Relaxed structures from a DFT study of interstitial H near the interface of Si3N4 on the polar faces of Al0.25Ga0.75N

They can include metastable forms and reference structures, such as a clean host or a free molecule. Learned potentials proposed many of the starting structures, and made any amorphous part.

A periodic cell (Al20Ga55H22N146Si50, charge -1), relaxed in HSE06:
293
Lattice="11.4786 0 0 -0.4415 11.4701 0 -0.3003 -0.2072 23.7841" pbc="T T T"
H 7.302 10.358 0.009
N 10.199 1.205 0.467
N 0.042 6.64 0.519
N 9.171 4.413 0.665
N 6.98 1.988 0.779
N 3.828 2.721 0.832
N 0.75 3.527 0.828
N 6.088 5.031 0.756
N 2.121 8.914 0.836
N 10.564 9.692 0.82
N 4.302 11.084 0.768
N 3.105 5.806 0.935
N 8.302 7.383 0.9
N 5.235 8.047 0.901
N 1.632 0.425 0.957
N 7.472 10.437 0.998
Ga 8.733 2.497 1.237
Ga 10.139 7.868 1.325
Al 9.254 10.974 1.329
Ga 6.535 0.286 1.427
Ga 3.357 0.902 1.446
Al 0.403 1.69 1.367
Ga 5.686 3.199 1.405
Ga 10.95 4.878 1.386
Ga 7.832 5.584 1.431
Ga 1.8 7.059 1.359
Al 0.835 10.199 1.433
Ga 2.575 4.105 1.466
Al 4.762 6.272 1.455
Ga 6.98 8.644 1.524
Ga 3.898 9.336 1.496
N 8.786 2.5 3.225
N 9.229 10.935 3.239
N 0.355 1.772 3.279
N 10.96 4.856 3.286
N 7.826 5.553 3.342
N 1.756 7.127 3.338
N 10.103 7.845 3.271
N 0.856 10.085 3.336
N 6.522 0.213 3.367
N 3.488 0.966 3.388
N 5.66 3.332 3.359
N 2.566 4.067 3.409
N 4.831 6.334 3.37
N 6.935 8.63 3.423
N 3.897 9.334 3.416
Ga 1.678 0.458 3.932
Ga 10.096 1.242 3.947
Ga 6.994 2.019 3.934
Ga 9.197 4.276 3.925
Al 3.047 5.84 3.929
Ga 3.897 2.77 4
Ga 0.784 3.546 3.998
Al 6.102 5.067 3.991
Ga -0.013 6.619 3.964
Ga 8.321 7.355 3.955
Al 5.215 8.088 4.012
Al 2.14 8.863 3.997
Ga 10.543 9.634 3.957
Ga 7.45 10.44 3.971
Ga 4.341 11.153 4.04
N 9.225 4.22 5.833
N 1.682 0.472 5.901
N 10.097 1.206 5.896
N 6.969 1.955 5.901
N 3.885 2.766 5.938
N 0.731 3.59 5.948
N 6.141 5.056 5.872
N 3.025 5.849 5.851
N 0.063 6.59 5.867
N 8.284 7.409 5.858
N 5.181 8.141 5.89
N 2.175 8.873 5.897
N 10.527 9.611 5.901
N 7.415 10.471 5.92
N 4.363 11.14 5.989
Al 6.542 0.219 6.534
Ga 8.755 2.479 6.498
Ga 5.672 3.282 6.532
Ga 2.539 4.068 6.527
Ga 7.976 5.583 6.528
Ga 4.801 6.318 6.515
Al 1.748 7.107 6.478
Ga 6.966 8.657 6.494
Al 3.893 9.375 6.525
Ga 0.813 10.141 6.547
Ga 9.219 10.892 6.543
Ga 3.444 0.976 6.565
Ga 0.372 1.77 6.56
Al 10.876 4.916 6.576
Ga 10.097 7.755 6.564
H 9.702 6.06 7.214
N 6.538 0.218 8.441
N 1.723 7.097 8.378
N 6.949 8.626 8.447
N 3.925 9.331 8.418
N 3.426 1.002 8.53
N 0.423 1.692 8.536
N 8.759 2.51 8.451
N 5.629 3.28 8.496
N 2.622 4.006 8.492
N 11.038 4.75 8.495
N 7.787 5.544 8.48
N 4.819 6.319 8.482
N 10.119 7.954 8.528
N 0.854 10.197 8.526
N 9.211 10.926 8.501
Ga 9.205 4.327 9.028
Ga -0.05 6.599 9.028
Ga 8.325 7.352 9.013
Al 5.227 8.089 9.026
Ga 10.088 1.246 9.103
Ga 6.986 2.005 9.086
Al 3.902 2.758 9.101
Al 6.088 5.03 9.062
Ga 3.015 5.818 9.086
Ga 2.151 8.855 9.104
Ga 7.431 10.406 9.079
Ga 4.312 11.135 9.062
Al 1.721 0.453 9.166
Ga 0.864 3.498 9.152
Ga 10.565 9.712 9.199
N 8.34 7.382 10.933
N 5.211 8.085 10.92
N 3.904 2.763 11.007
N 9.193 4.313 10.964
N 6.115 4.998 10.961
N 2.96 5.842 11.042
N -0.017 6.644 10.962
N 4.267 11.047 11.008
N 1.693 0.453 11.099
N 10.069 1.299 11.054
N 7.038 1.98 11.065
N 2.177 8.807 11.081
N 7.432 10.411 11.05
N 0.829 3.485 11.161
N 10.56 9.766 11.23
Ga 10.972 4.862 11.516
Ga 6.468 0.167 11.588
Al 8.786 2.581 11.576
Ga 5.669 3.227 11.627
Ga 7.857 5.619 11.575
Ga 4.776 6.272 11.559
Ga 10.097 7.904 11.597
Ga 6.984 8.595 11.562
Al 3.925 9.264 11.595
Ga 3.481 0.967 11.702
Al 0.353 1.702 11.656
Al 1.666 7.073 11.676
Ga 9.133 11.031 11.748
Ga 2.606 4.057 11.784
Ga 0.942 10.119 11.864
H 0.221 1.48 13.235
H 3.741 1.13 13.293
N 6.095 0.021 13.425
N 8.939 2.944 13.387
N 10.793 5.2 13.453
N 8.072 5.768 13.498
N 5.004 6.106 13.461
N 9.984 7.813 13.496
N 6.973 8.279 13.456
N 1.387 7.157 13.553
N 4.052 8.688 13.557
N 5.57 3.14 13.739
N 2.951 4.28 13.664
N 9.014 0.009 13.814
N 1.575 9.834 13.821
H -0.02 4.535 13.871
Si 9.151 4.566 13.924
H 4.258 9.623 13.942
H 6.541 3.391 13.95
Si 8.389 7.408 14.003
Si 5.483 7.616 14.041
Si -0.222 6.84 14.109
Si 4.55 4.654 14.217
H 0.449 2.648 14.302
Si 2.379 8.348 14.314
Si 5.599 1.352 14.445
H 9.313 10.985 14.36
Si 6.951 11.197 14.489
Si 8.836 1.727 14.568
N 0.555 3.386 15.009
Si 2.173 3.907 15.124
Si 0.897 10.606 15.113
N 7.254 1.392 15.152
N 1.526 0.807 15.384
N 10.673 10.655 15.534
N 9.203 4.319 15.593
N 3.366 2.746 15.711
N 8.457 7.857 15.714
N 4.656 0.475 15.771
N 10.097 1.84 15.77
N 5.683 7.659 15.755
N 6.583 10.184 15.79
N -0.392 6.791 15.865
Si 10.615 3.461 16.02
N 4.697 4.84 15.95
N 2.803 8.05 16.009
Si -0.098 0.813 16.135
Si 3.023 1.185 16.145
H 9.044 5.111 16.198
N 1.94 5.255 16.254
Si 7.029 8.594 16.287
Si 9.801 7.585 16.744
Si 4.368 7.935 16.746
Si 4.529 3.35 16.841
N 1.28 10.026 16.753
Si 5.264 10.872 16.775
H 6.404 2.057 16.92
Si 0.484 5.754 17.002
Si 3.433 5.4 17.055
Si -0.369 10.204 17.151
Si 2.505 9.164 17.446
N 4.237 9.582 17.378
N 11.063 4.218 17.463
N 5.683 2.365 17.578
H 6.809 6.058 17.691
N 2.587 1.361 17.789
N 10.294 8.919 17.787
N -0.148 0.319 17.861
N 9.399 6.436 17.941
N 6.837 0.128 18.032
N 4.047 6.709 17.951
N 7.075 8.775 18.004
N 3.491 4.012 18.06
H 2.024 0.628 18.19
N 0.6 6.751 18.436
H 8.741 2.147 18.525
Si 7.927 5.999 18.646
Si 7.361 10.367 18.728
Si 2.671 2.736 18.795
Si 10.057 3.896 18.9
Si 5.897 1.288 19.008
N 9.647 2.215 18.976
N 8.351 4.435 19.193
Si 10.566 6.519 19.224
N 2.106 8.849 19.183
Si 10.361 0.691 19.277
N 8.971 10.678 19.35
Si 10.102 9.303 19.485
Si 6.496 8.131 19.567
Si 4.269 6.284 19.669
N 4.975 -0.058 19.808
N 1.299 3.035 19.822
Si 1.598 7.269 19.784
N 10.929 4.983 19.925
N 3.816 2.298 19.973
N 5.418 4.911 20.021
N 2.559 5.865 20.122
N 7.493 6.866 20.095
N 4.89 7.931 20.119
N 6.394 2.492 20.22
N 9.892 7.78 20.165
N 6.633 9.76 20.167
Si 7.101 4.062 20.291
N 2.135 0.324 20.357
N -0.03 9.895 20.434
Si 1.716 10.068 20.422
Si 1.121 4.662 20.465
Si 4.891 3.373 20.61
Si 3.768 0.738 20.654
Si 4.779 9.749 20.651
Si 1.125 1.604 20.905
H -0.387 10.709 20.948
N 10.987 0.938 20.995
Si 8.689 7.376 21.315
H 0.146 8.223 21.341
N 0.692 7.364 21.39
N 3.137 9.896 21.515
Si 7.258 10.096 21.765
N 8.372 0.279 22.015
N 7.343 4.329 22.026
N 0.768 4.831 22.175
N 9.541 6.031 22.201
N 8.196 8.746 22.163
N 5.527 10.156 22.249
H 7.568 0.826 22.343
N 4.063 0.947 22.328
N 4.503 3.647 22.262
Si 9.81 1.256 22.383
N 1.666 2.302 22.389
N 10.106 3.036 22.374
H 5.46 6.138 22.382
Si -0.171 6.242 22.491
Si 8.954 4.407 22.683
Si 5.758 4.752 22.792
Si 4.049 10.836 22.807
Si 3.418 2.417 22.898
Si 0.366 3.352 22.894
H 1.889 8.71 23.601
H 10.224 9.478 23.583
H 7.949 7.339 23.676
H 4.953 7.884 23.666

A periodic cell (Al20Ga55H22N146Si50, charge -1), relaxed in HSE06:
293
Lattice="11.4786 0 0 -0.4415 11.4701 0 -0.3003 -0.2072 23.7841" pbc="T T T"
H 7.32 10.308 0.004
N 10.203 1.204 0.463
N 0.044 6.632 0.535
N 9.178 4.41 0.677
N 6.997 1.98 0.771
N 3.837 2.721 0.821
N 0.754 3.524 0.832
N 6.098 5.021 0.76
N 2.127 8.899 0.834
N 10.574 9.675 0.819
N 4.306 11.079 0.757
N 1.631 0.413 0.93
N 3.1 5.809 0.934
N 8.315 7.367 0.912
N 5.25 8.036 0.894
N 7.484 10.419 0.991
Ga 8.74 2.498 1.253
Ga 10.145 7.859 1.345
Al 9.267 10.967 1.309
Ga 6.549 0.275 1.41
Ga 3.355 0.899 1.418
Al 0.409 1.678 1.353
Ga 5.697 3.182 1.403
Ga 10.955 4.873 1.4
Al 4.764 6.261 1.443
Ga 1.796 7.054 1.382
Al 0.848 10.189 1.425
Ga 2.585 4.101 1.456
Ga 7.838 5.574 1.452
Ga 6.994 8.627 1.53
Ga 3.907 9.326 1.481
N 9.256 10.942 3.211
N 6.533 0.198 3.343
N 3.481 0.974 3.348
N 0.361 1.762 3.264
N 8.788 2.513 3.255
N 10.965 4.85 3.31
N 4.829 6.307 3.35
N 10.106 7.843 3.299
N 0.881 10.078 3.329
N 5.671 3.308 3.355
N 2.576 4.061 3.397
N 7.83 5.548 3.37
N 1.743 7.119 3.373
N 6.955 8.61 3.427
N 3.911 9.32 3.394
Ga 1.69 0.452 3.92
Ga 10.103 1.243 3.941
Al 3.046 5.831 3.928
Ga 10.564 9.65 3.936
Ga 7.476 10.434 3.943
Ga 6.995 1.986 3.962
Ga 3.904 2.759 3.986
Ga 0.806 3.524 3.966
Ga 9.201 4.285 3.961
Al 6.093 5.044 3.977
Ga -0.026 6.614 4.002
Ga 8.326 7.351 4.002
Al 5.222 8.061 3.99
Al 2.169 8.862 4.02
Ga 4.334 11.159 4
N 2.995 5.839 5.849
N 5.189 8.046 5.837
N 1.676 0.473 5.888
N 10.107 1.241 5.891
N 6.977 1.898 5.924
N 3.888 2.773 5.926
N 0.775 3.55 5.92
N 9.25 4.294 5.908
N 6.116 5.012 5.861
N -0.021 6.565 5.948
N 8.325 7.374 5.93
N 2.222 8.866 5.916
N 10.573 9.648 5.884
N 7.514 10.467 5.853
N 4.288 11.208 5.904
Ga 3.433 0.988 6.546
Ga 8.741 2.478 6.513
Ga 5.68 3.223 6.534
Ga 2.567 4.061 6.523
Al 10.982 4.806 6.523
Ga 7.873 5.569 6.498
Ga 4.78 6.297 6.504
Al 1.745 7.117 6.493
Ga 10.106 7.878 6.533
Ga 6.907 8.717 6.536
Ga 0.875 10.14 6.545
Ga 9.243 10.918 6.525
Al 6.508 0.055 6.573
Ga 0.381 1.746 6.557
Al 4.047 9.415 6.561
H 5.657 9.922 7.161
N 10.997 4.788 8.422
N 7.837 5.543 8.44
N 1.729 7.09 8.387
N 6.547 0.253 8.497
N 3.425 1.003 8.523
N 0.42 1.701 8.533
N 8.766 2.502 8.461
N 5.633 3.288 8.498
N 2.615 4.008 8.487
N 4.833 6.315 8.475
N 10.12 7.905 8.481
N 6.985 8.589 8.501
N 3.892 9.317 8.471
N 0.846 10.194 8.526
N 9.213 10.912 8.49
Ga 9.206 4.304 9.026
Al 6.112 5.035 9.047
Ga -0.029 6.6 9.023
Ga 8.335 7.343 9.027
Al 5.233 8.094 9.034
Ga 10.089 1.23 9.104
Ga 6.989 2.013 9.104
Al 3.903 2.756 9.099
Ga 0.848 3.515 9.128
Ga 3.031 5.818 9.086
Ga 2.145 8.853 9.117
Ga 7.422 10.401 9.083
Ga 4.318 11.129 9.069
Al 1.724 0.453 9.164
Ga 10.561 9.693 9.179
N 6.134 5.002 10.948
N 8.359 7.37 10.943
N 5.217 8.081 10.93
N 3.907 2.765 11.006
N 9.203 4.309 10.957
N 2.97 5.842 11.041
N -0.011 6.638 10.954
N 4.265 11.049 11.02
N 1.694 0.454 11.098
N 10.074 1.293 11.055
N 7.047 1.989 11.085
N 0.824 3.497 11.131
N 2.172 8.803 11.094
N 7.438 10.408 11.059
N 10.562 9.753 11.212
Ga 10.973 4.864 11.524
Ga 6.472 0.168 11.587
Al 0.358 1.709 11.644
Al 8.794 2.577 11.582
Ga 5.675 3.232 11.626
Ga 7.868 5.613 11.584
Ga 4.788 6.271 11.556
Ga 10.108 7.898 11.605
Ga 6.993 8.589 11.56
Al 3.926 9.262 11.592
Ga 3.485 0.968 11.705
Al 1.673 7.069 11.679
Ga 9.136 11.023 11.744
Ga 2.609 4.058 11.776
Ga 0.943 10.117 11.861
H 0.242 1.518 13.226
H 3.746 1.139 13.297
N 6.099 0.019 13.426
N 8.954 2.945 13.391
N 10.801 5.199 13.457
N 8.08 5.763 13.504
N 5.011 6.101 13.458
N 9.993 7.812 13.502
N 6.98 8.273 13.456
N 1.393 7.153 13.556
N 4.056 8.685 13.559
N 5.571 3.142 13.738
N 2.95 4.279 13.66
N 9.021 0.009 13.817
N 1.575 9.832 13.823
H -0.012 4.535 13.876
Si 9.159 4.564 13.933
H 4.265 9.62 13.942
H 6.541 3.395 13.952
Si 8.396 7.406 14.006
Si 5.489 7.612 14.039
Si -0.214 6.839 14.116
Si 4.55 4.652 14.214
H 0.451 2.652 14.305
Si 2.384 8.348 14.314
Si 5.601 1.351 14.442
H 9.318 10.984 14.363
Si 6.956 11.199 14.489
Si 8.842 1.726 14.571
N 0.558 3.387 15.014
Si 2.176 3.908 15.124
Si 0.902 10.605 15.115
N 7.258 1.394 15.15
N 1.53 0.807 15.383
N 10.678 10.655 15.537
N 9.209 4.319 15.601
N 3.369 2.747 15.71
N 8.463 7.856 15.716
N 4.659 0.476 15.771
N 10.101 1.84 15.774
N 5.688 7.657 15.754
N 6.588 10.184 15.789
N 4.699 4.841 15.948
N -0.387 6.791 15.87
Si 10.62 3.46 16.027
N 2.807 8.05 16.01
Si -0.093 0.812 16.137
Si 3.027 1.186 16.144
H 9.052 5.113 16.206
N 1.944 5.256 16.255
Si 7.034 8.593 16.286
Si 9.806 7.586 16.748
Si 4.373 7.936 16.745
Si 4.532 3.351 16.84
N 1.286 10.028 16.755
Si 5.269 10.872 16.774
H 6.408 2.058 16.916
Si 0.49 5.754 17.007
Si 3.438 5.401 17.054
Si -0.363 10.205 17.155
Si 2.511 9.164 17.447
N 4.243 9.581 17.378
N 11.07 4.218 17.469
N 5.688 2.366 17.575
H 6.815 6.057 17.694
N 2.59 1.365 17.788
N 10.301 8.919 17.79
N -0.142 0.32 17.863
N 9.404 6.437 17.945
N 6.845 0.129 18.029
N 4.052 6.71 17.951
N 7.082 8.775 18.003
N 3.496 4.014 18.06
H 2.03 0.631 18.192
N 0.606 6.751 18.441
H 8.747 2.15 18.524
Si 7.933 5.999 18.65
Si 7.368 10.368 18.725
Si 2.674 2.74 18.795
Si 10.065 3.897 18.906
Si 5.905 1.289 19.004
N 9.653 2.216 18.977
N 8.358 4.436 19.198
Si 10.571 6.52 19.229
N 2.11 8.849 19.184
Si 10.366 0.691 19.278
N 8.977 10.679 19.351
Si 10.108 9.304 19.488
Si 6.504 8.133 19.566
Si 4.275 6.286 19.669
N 4.98 -0.055 19.802
N 1.302 3.039 19.823
Si 1.604 7.271 19.789
N 10.933 4.985 19.932
N 3.817 2.303 19.974
N 5.427 4.914 20.02
N 2.566 5.868 20.126
N 7.5 6.868 20.098
N 4.897 7.933 20.116
N 6.399 2.493 20.217
N 9.899 7.781 20.169
N 6.64 9.762 20.163
Si 7.109 4.061 20.294
N 2.139 0.327 20.354
N -0.024 9.896 20.436
Si 1.721 10.07 20.42
Si 1.126 4.665 20.47
Si 3.773 0.74 20.648
Si 4.897 3.376 20.606
Si 4.785 9.751 20.645
Si 1.13 1.607 20.904
N 10.992 0.94 20.996
H -0.381 10.709 20.952
Si 8.694 7.38 21.319
H 0.151 8.225 21.349
N 0.697 7.366 21.399
N 3.143 9.898 21.509
Si 7.263 10.101 21.761
N 8.375 0.284 22.013
N 7.353 4.325 22.029
N 0.773 4.833 22.18
N 9.546 6.034 22.21
N 8.2 8.752 22.163
N 5.532 10.158 22.242
N 4.07 0.948 22.323
N 4.512 3.65 22.259
H 7.576 0.825 22.36
Si 9.813 1.259 22.382
N 1.672 2.306 22.388
N 10.112 3.039 22.377
H 5.474 6.135 22.39
Si -0.166 6.243 22.501
Si 8.961 4.407 22.692
Si 5.77 4.746 22.796
Si 4.054 10.836 22.799
Si 3.426 2.42 22.89
Si 0.371 3.353 22.896
H 1.887 8.675 23.599
H 10.236 9.444 23.582
H 7.968 7.308 23.687
H 4.977 7.874 23.66
